Relaxed structures: CdSe/Zn0.1875Cd0.625Mg0.1875Se on Zn0.125Cd0.875Se(001)

Each layer is strained to the substrate's lattice, and an alloy is one quasirandom cell.

Bulk Zn0.1875Cd0.625Mg0.1875Se, strained in its (001) plane (10 Cd, 3 Mg, 16 Se and 3 Zn atoms), relaxed in r2SCAN+rVV10:
32
Lattice="8.5659 0 0 0 8.5659 0 0 0 11.7878" pbc="T T T"
Cd 4.302 4.305 0.747
Zn 8.545 4.304 0.74
Cd 4.298 8.546 0.746
Zn 8.544 8.545 0.734
Se 2.019 4.288 2.122
Se 2.021 8.554 2.104
Se 6.549 4.344 2.186
Se 6.543 8.52 2.162
Cd 2.056 2.126 3.657
Cd 6.5 2.137 3.652
Cd 2.067 6.433 3.678
Mg 6.509 6.452 3.675
Se 4.335 6.425 5.046
Se 4.281 2.142 5.095
Se 8.559 2.07 5.314
Se 8.519 6.477 5.271
Cd 4.308 4.298 6.63
Mg 8.565 4.284 6.649
Zn 8.548 8.543 6.629
Cd 4.29 8.552 6.63
Se 2.018 8.557 8.022
Se 2.099 4.28 8.085
Se 6.492 4.337 8.132
Se 6.541 8.526 8.065
Cd 2.056 2.117 9.607
Cd 6.496 2.13 9.589
Cd 2.071 6.437 9.613
Mg 6.5 6.451 9.58
Se 4.283 2.137 11.026
Se 4.341 6.432 10.961
Se 8.513 6.425 11.198
Se 8.551 2.141 11.262

A superlattice of the two layers (39 Cd, 4 Mg, 48 Se and 5 Zn atoms), relaxed in r2SCAN:
96
Lattice="8.5659 0 0 0 8.5659 0 0 0 36.2755" pbc="T T T"
Cd 4.29 4.294 0.768
Cd 8.564 4.295 0.842
Cd 0 8.554 0.838
Cd 4.29 8.556 0.766
Se 2.166 4.291 2.347
Se 2.166 8.558 2.346
Se 6.405 4.284 2.361
Se 6.406 8.564 2.358
Cd 2.153 2.142 3.894
Cd 6.419 2.141 3.908
Cd 2.153 6.425 3.91
Cd 6.418 6.425 3.912
Se 0.007 2.143 5.445
Se 4.282 2.142 5.462
Se 0.004 6.425 5.452
Se 4.285 6.425 5.469
Cd 0.004 0.002 7.005
Cd 4.285 0.003 7.014
Cd 0.004 4.282 7.007
Cd 4.285 4.281 7.016
Se 2.144 0.001 8.561
Se 6.428 0.001 8.559
Se 2.144 4.284 8.563
Se 6.428 4.284 8.561
Cd 2.152 2.141 10.113
Cd 6.42 2.142 10.113
Cd 2.153 6.426 10.115
Cd 6.42 6.427 10.115
Se 0.003 2.141 11.648
Se 4.286 2.141 11.679
Se 0.004 6.428 11.651
Se 4.285 6.428 11.683
Cd 0.005 0.003 13.2
Cd 4.283 0.004 13.244
Cd 0.005 4.282 13.193
Cd 4.283 4.282 13.238
Se 2.122 0.01 14.78
Se 6.449 0.005 14.77
Se 2.121 4.277 14.771
Se 6.449 4.28 14.762
Cd 2.077 2.147 16.345
Cd 6.489 2.146 16.326
Cd 2.082 6.422 16.317
Cd 6.485 6.421 16.311
Se 4.291 2.154 17.788
Se 4.285 6.415 17.769
Se 8.555 2.148 17.987
Se 8.564 6.418 17.96
Cd 4.296 4.291 19.326
Zn 8.55 4.296 19.291
Cd 4.294 8.562 19.29
Zn 8.55 8.553 19.266
Se 2.015 -0.001 20.653
Se 2.009 4.28 20.691
Se 6.557 4.338 20.736
Se 6.549 8.515 20.695
Cd 2.052 2.122 22.226
Cd 6.504 2.127 22.201
Cd 2.061 6.441 22.225
Mg 6.5 6.447 22.211
Se 4.335 6.425 23.59
Se 4.287 2.141 23.65
Se 8.505 6.481 23.812
Se 8.55 2.07 23.876
Cd 4.307 4.301 25.183
Mg 8.555 4.292 25.183
Cd 4.295 8.548 25.184
Zn 8.541 8.539 25.187
Se 2.085 4.284 26.627
Se 6.541 8.511 26.629
Se 2.016 8.557 26.571
Se 6.495 4.337 26.684
Cd 6.504 2.125 28.14
Mg 6.496 6.437 28.146
Cd 2.045 2.12 28.155
Cd 2.055 6.438 28.162
Se 4.334 6.44 29.499
Se 4.281 2.129 29.562
Se 8.55 2.138 29.829
Se 8.505 6.428 29.764
Cd 4.301 4.304 31.052
Zn 8.542 4.305 31.098
Cd 4.301 8.546 31.083
Zn 8.542 8.543 31.106
Se 2.038 4.296 32.445
Se 6.525 4.343 32.514
Se 6.531 8.51 32.529
Se 2.033 8.553 32.46
Cd 2.1 2.146 33.985
Cd 6.463 2.148 33.997
Cd 2.102 6.42 34.025
Mg 6.462 6.423 34.021
Se 4.277 2.143 35.493
Se 4.333 6.424 35.457
Se 8.51 6.421 35.549
Se 0.004 2.145 35.588
